Relaxed structures: P4/nmm InBi(001) on P-6m2 WC(11-20)

3 cells of InBi(001) on 5 of WC(11-20), with [100] along [1-100]; the film is strained by +3.4% and −3.0% in the plane and −0.5% along its normal. The learned potential PET-MAD placed the film on the substrate, for up to three pairs of terminations. DFT then relaxed up to 6 Å on each side of the interface, with the rest of the substrate held and the rest of the film rigid, and the same atoms of each slab alone.

The interface (18 Bi, 40 C, 18 In and 40 W atoms), relaxed in r2SCAN+rVV10:
116
Lattice="0 5.0315 0 -14.1644 0 0 0 0 40.32" pbc="T T F"
C -12.747 0.961 7.283
C -9.914 0.961 7.283
C -7.081 0.961 7.283
C -4.248 0.961 7.283
C -1.415 0.961 7.283
W -11.332 2.423 7.251
W -8.499 2.423 7.251
W -5.666 2.423 7.251
W -2.833 2.423 7.251
W 0 2.423 7.251
W -11.331 0.006 8.548
W -8.498 0.006 8.548
W -5.665 0.006 8.548
W -2.832 0.006 8.548
W 0.001 0.006 8.548
C -12.749 3.365 8.579
C -9.916 3.365 8.579
C -7.083 3.365 8.579
C -4.25 3.365 8.579
C -1.417 3.365 8.579
C -12.75 0.836 10.049
C -9.917 0.836 10.049
C -7.084 0.836 10.049
C -4.251 0.836 10.049
C -1.418 0.836 10.049
W -11.332 2.526 10.049
W -8.499 2.526 10.049
W -5.666 2.526 10.049
W -2.833 2.526 10.049
W 0 2.526 10.049
W -11.331 0 11.493
W -8.498 0 11.493
W -5.665 0 11.493
W -2.832 0 11.493
W 0.001 0 11.493
C -12.75 3.351 11.498
C -9.917 3.351 11.498
C -7.084 3.351 11.498
C -4.252 3.351 11.498
C -1.419 3.351 11.498
C -12.748 0.844 12.938
C -9.912 0.842 12.941
C -7.082 0.844 12.942
C -4.249 0.844 12.942
C -1.419 0.842 12.941
W -11.331 2.516 12.951
W -8.498 2.518 12.953
W -5.666 2.52 12.955
W -2.834 2.518 12.953
W -0.001 2.516 12.951
W -11.331 0.006 14.388
W -8.495 0.009 14.395
W -5.666 0.016 14.4
W -2.836 0.009 14.395
W 0 0.006 14.388
C -12.748 3.355 14.402
C -9.911 3.354 14.399
C -7.078 3.359 14.411
C -4.254 3.359 14.411
C -1.421 3.354 14.399
C -12.747 0.843 15.837
C -9.915 0.852 15.839
C -1.415 0.853 15.839
C -7.073 0.85 15.863
C -4.258 0.85 15.863
W -11.328 2.52 15.866
W -8.504 2.528 15.873
W -5.666 2.545 15.863
W -2.827 2.529 15.873
W -0.002 2.52 15.866
C -9.931 3.484 17.13
C -1.4 3.485 17.13
C -12.748 3.491 17.169
C -7.077 3.516 17.18
C -4.253 3.517 17.179
W -11.32 4.995 17.241
W -8.543 4.999 17.238
W -2.788 5.001 17.237
W -0.01 4.996 17.241
W -5.665 0.032 17.322
Bi -12.743 1.911 18.888
Bi -7.442 2.005 18.885
Bi -3.894 2.007 18.885
In -1.253 0.437 19.846
In -10.077 0.409 19.854
In -5.662 0.017 20.578
In -12.75 4.117 21.235
In -8.114 3.841 21.506
In -3.2 3.853 21.496
Bi -10.469 2.259 22.178
Bi -0.862 2.258 22.191
Bi -5.653 2.335 22.653
Bi -12.725 0.415 24.193
Bi -8.004 0.415 24.193
Bi -3.282 0.415 24.193
In -12.726 2.931 26.028
In -8.004 2.931 26.028
In -3.283 2.931 26.028
In -10.364 0.416 26.154
In -5.643 0.416 26.154
In -0.921 0.416 26.154
Bi -10.364 2.931 27.988
Bi -5.643 2.931 27.988
Bi -0.921 2.931 27.988
Bi -12.725 0.415 29.291
Bi -8.003 0.415 29.291
Bi -3.282 0.415 29.291
In -12.716 2.933 31.096
In -7.995 2.933 31.096
In -3.273 2.933 31.096
In -10.364 0.423 31.25
In -5.643 0.423 31.25
In -0.921 0.423 31.25
Bi -10.356 2.939 32.956
Bi -5.635 2.939 32.956
Bi -0.913 2.939 32.956

The strained slab of P4/nmm InBi(001) alone (18 Bi and 18 In atoms), relaxed in r2SCAN+rVV10:
36
Lattice="0 5.0315 0 -14.1644 0 0 0 0 26.88" pbc="T T F"
Bi -12.519 0.874 6.503
Bi -7.797 0.874 6.503
Bi -3.076 0.874 6.503
In -12.52 3.389 8.271
In -7.798 3.389 8.271
In -3.077 3.389 8.271
In -10.158 0.871 8.392
In -5.436 0.871 8.392
In -0.715 0.871 8.392
Bi -10.16 3.386 10.252
Bi -5.438 3.386 10.252
Bi -0.717 3.386 10.252
Bi -12.519 0.871 11.539
Bi -7.798 0.871 11.539
Bi -3.076 0.871 11.539
In -12.52 3.386 13.374
In -7.798 3.386 13.374
In -3.077 3.386 13.374
In -10.159 0.872 13.5
In -5.437 0.872 13.5
In -0.716 0.872 13.5
Bi -10.159 3.387 15.335
Bi -5.437 3.387 15.335
Bi -0.716 3.387 15.335
Bi -12.519 0.87 16.638
Bi -7.797 0.87 16.638
Bi -3.076 0.87 16.638
In -12.51 3.388 18.442
In -7.789 3.388 18.442
In -3.067 3.388 18.442
In -10.158 0.879 18.596
In -5.437 0.879 18.596
In -0.715 0.879 18.596
Bi -10.151 3.395 20.302
Bi -5.429 3.395 20.302
Bi -0.708 3.395 20.302
